Relaxed structures: Fm-3m VN(100) on Fddd TiSi2(111)

8 cells of VN(100) on 3 of TiSi2(111), with [01-1] along [01-1]; the film is strained by +2.5% and −2.0% in the plane and +0.1% along its normal. The learned potential PET-MAD placed the film on the substrate, for up to three pairs of terminations. DFT then relaxed up to 6 Å on each side of the interface, with the rest of the substrate held and the rest of the film rigid, and the same atoms of each slab alone.

The strained slab of Fm-3m VN(100) alone (48 N and 48 V atoms), relaxed in r2SCAN+rVV10:
96
Lattice="-3.557 4.729 0 -10.7125 -4.729 0 0 0 24" pbc="T T F"
N -6.653 1.812 6.7
N -11.006 -1.923 6.778
N -4.82 -0.539 6.776
N -12.751 0.474 6.757
N -4.314 3.458 6.777
N -7.027 -2.367 6.914
N -8.81 -0.065 6.859
N -2.543 1.106 6.875
V -12.953 -1.556 7.047
V -2.81 -0.959 7.04
V -6.826 -0.149 7.045
V -11.203 -4.031 7.059
V -9.042 -2.236 7.068
V -10.772 0.092 7.079
V -4.682 1.502 7.052
V -8.615 2.206 7.09
V -6.47 1.643 8.807
V -10.968 -1.611 8.86
N -2.806 -0.991 8.946
V -4.849 -0.702 8.874
V -8.943 -0.159 8.897
V -12.908 0.528 8.854
V -2.487 1.022 8.904
V -4.32 3.639 8.864
N -11.259 -3.783 8.992
V -6.927 -2.265 8.956
N -9.002 -2.161 8.989
N -13.035 -1.541 8.951
N -6.85 -0.288 8.973
N -10.864 0.396 8.986
N -4.504 1.442 8.966
N -8.521 1.966 8.983
N -7.043 -2.326 11.011
N -11.08 -1.733 10.965
N -4.812 -0.605 10.991
N -8.824 -0.06 10.989
N -12.78 0.467 10.975
N -2.505 1.05 10.996
N -6.527 1.747 10.958
V -8.593 2.031 11.046
N -4.362 3.601 10.963
V -11.126 -3.744 11.115
V -9.164 -2.257 11.083
V -2.828 -1.028 11.075
V -6.866 -0.157 11.104
V -10.767 0.368 11.075
V -4.425 1.591 11.096
V -2.445 3.064 11.064
N -11.26 -3.894 13.039
V -7.02 -2.416 13.039
N -9.026 -2.121 13.039
V -11.032 -1.825 13.039
N -13.038 -1.529 13.039
N -2.781 -0.938 13.039
V -4.787 -0.643 13.039
N -6.793 -0.347 13.039
V -8.799 -0.052 13.039
N -10.805 0.244 13.039
V -12.811 0.539 13.039
V -2.553 1.131 13.039
N -4.559 1.426 13.039
V -6.565 1.722 13.039
N -8.571 2.017 13.039
V -4.332 3.495 13.039
N -7.018 -2.418 15.072
N -11.03 -1.827 15.072
N -4.785 -0.645 15.072
N -8.797 -0.054 15.072
N -12.809 0.538 15.072
N -2.551 1.129 15.072
N -6.564 1.72 15.072
N -4.33 3.493 15.072
V -11.26 -3.897 15.18
V -9.026 -2.124 15.18
V -13.038 -1.532 15.18
V -2.781 -0.941 15.18
V -6.793 -0.35 15.18
V -10.805 0.241 15.18
V -4.559 1.423 15.18
V -8.571 2.014 15.18
V -7.019 -2.416 16.981
V -11.031 -1.825 16.981
V -4.785 -0.643 16.981
V -8.797 -0.052 16.981
V -12.809 0.539 16.981
V -2.552 1.131 16.981
V -6.564 1.722 16.981
V -4.33 3.495 16.981
N -11.254 -3.891 17.225
N -9.021 -2.118 17.225
N -13.033 -1.527 17.225
N -2.775 -0.936 17.225
N -6.787 -0.345 17.225
N -10.799 0.247 17.225
N -4.554 1.429 17.225
N -8.566 2.02 17.225
